Relaxed structures: In0.8125Ga0.1875As/In0.6875Al0.125Ga0.1875As0.75Sb0.25 on In0.625Al0.375As(001)

Each layer is strained to the substrate's lattice, and an alloy is one quasirandom cell.

Bulk In0.6875Al0.125Ga0.1875As0.75Sb0.25, strained in its (001) plane (2 Al, 12 As, 3 Ga, 11 In and 4 Sb atoms), relaxed in r2SCAN+rVV10:
32
Lattice="8.3835 0 0 0 8.3835 0 0 0 12.3979" pbc="T T T"
Al 4.265 4.213 0.723
In 8.317 4.313 0.802
Ga 4.189 8.343 0.807
In 0.031 8.265 0.886
As 6.182 8.352 2.24
As 6.158 4.219 2.264
As 2.221 8.273 2.347
Sb 2.215 4.287 2.376
In 6.224 2.075 3.798
In 6.223 6.304 3.833
In 2.135 1.989 3.924
Al 2.155 6.402 3.94
As 0.06 6.315 5.26
As 8.336 2.086 5.364
As 4.131 6.405 5.399
As 4.22 1.986 5.507
In 4.227 4.238 6.875
In 8.341 4.23 6.885
Ga 4.241 8.34 6.901
In 8.311 8.358 6.913
As 6.159 8.341 8.397
As 6.264 4.222 8.485
Sb 2.198 8.285 8.535
Sb 2.115 4.302 8.629
In 6.145 2.057 9.966
In 6.236 6.318 10.068
In 2.261 2.075 10.206
Ga 2.154 6.318 10.272
As 0.05 6.326 11.541
Sb 8.331 2.064 11.639
As 4.157 6.3 11.737
As 4.269 2.071 11.85

A superlattice of the two layers (4 Al, 43 As, 9 Ga, 35 In and 5 Sb atoms), relaxed in r2SCAN:
96
Lattice="8.3835 0 0 0 8.3835 0 0 0 36.8597" pbc="T T T"
Ga 4.191 4.227 0.736
In 8.375 4.235 0.656
In 8.343 8.342 0.744
In 4.217 8.365 0.769
As 2.171 4.194 2.136
As 6.205 4.309 2.197
As 2.091 0.007 2.269
As 6.274 8.268 2.373
In 6.257 2.145 3.738
In 2.126 2.142 3.765
In 2.119 6.25 3.763
Ga 6.247 6.237 3.775
As 8.282 6.266 5.184
As 8.377 2.105 5.266
As 4.277 6.189 5.291
As 4.2 2.199 5.366
Ga 4.215 4.209 6.79
In 8.37 4.207 6.799
In 4.209 8.368 6.796
In 8.362 8.359 6.794
As 2.2 4.204 8.232
As 6.19 4.192 8.264
As 6.277 -0.001 8.385
As 2.103 8.377 8.355
In 2.136 2.142 9.885
In 6.255 2.138 9.893
In 2.135 6.246 9.879
In 6.252 6.245 9.889
As 8.379 2.117 11.422
As 0.003 6.26 11.398
As 4.205 2.202 11.527
As 4.193 6.186 11.505
Ga 4.216 4.21 12.979
In 8.361 4.204 13.01
In 4.203 8.373 12.96
In 8.367 8.365 12.96
As 2.216 4.188 14.41
As 2.103 0.002 14.494
As 6.17 4.272 14.514
As 6.272 8.29 14.554
In 2.162 2.119 16.019
In 6.233 2.086 16.026
In 2.155 6.261 16.009
Ga 6.228 6.286 15.987
As 8.277 6.261 17.361
As 0.012 2.101 17.488
As 4.301 6.293 17.572
As 4.192 2.07 17.694
Al 4.286 4.209 18.958
In 8.309 4.22 18.995
In 0.019 8.334 18.976
Ga 4.205 8.341 19.04
As 6.219 0.005 20.436
As 6.174 4.178 20.495
As 2.187 8.266 20.513
Sb 2.207 4.298 20.573
In 6.252 6.311 22.011
In 2.134 1.984 22.111
In 6.225 2.066 22.053
Al 2.134 6.411 22.137
As 0.06 6.318 23.486
As 8.353 2.086 23.593
As 4.138 6.408 23.578
As 4.2 1.984 23.73
In 4.219 4.249 25.093
In 8.348 4.231 25.116
Ga 4.236 8.328 25.114
In 8.315 8.36 25.145
As 6.153 8.339 26.619
As 6.261 4.224 26.714
Sb 2.204 8.284 26.766
Sb 2.117 4.307 26.875
In 6.142 2.052 28.199
In 6.235 6.323 28.307
In 2.262 2.07 28.452
Ga 2.151 6.331 28.519
As 0.047 6.358 29.796
Sb 8.326 2.039 29.888
As 4.158 6.306 29.989
As 4.273 2.067 30.099
Al 4.263 4.214 31.367
In 8.31 4.315 31.412
Ga 4.195 8.344 31.479
In 0.03 8.269 31.594
As 6.169 4.236 32.893
Sb 2.192 4.281 32.995
As 6.162 8.348 32.956
As 2.246 8.279 33.055
In 6.221 2.12 34.461
In 6.201 6.272 34.536
In 2.141 2.026 34.612
Al 2.165 6.359 34.603
As 0.074 6.325 35.918
As 8.323 2.066 36.038
As 4.102 6.212 36.119
As 4.238 2.19 36.193
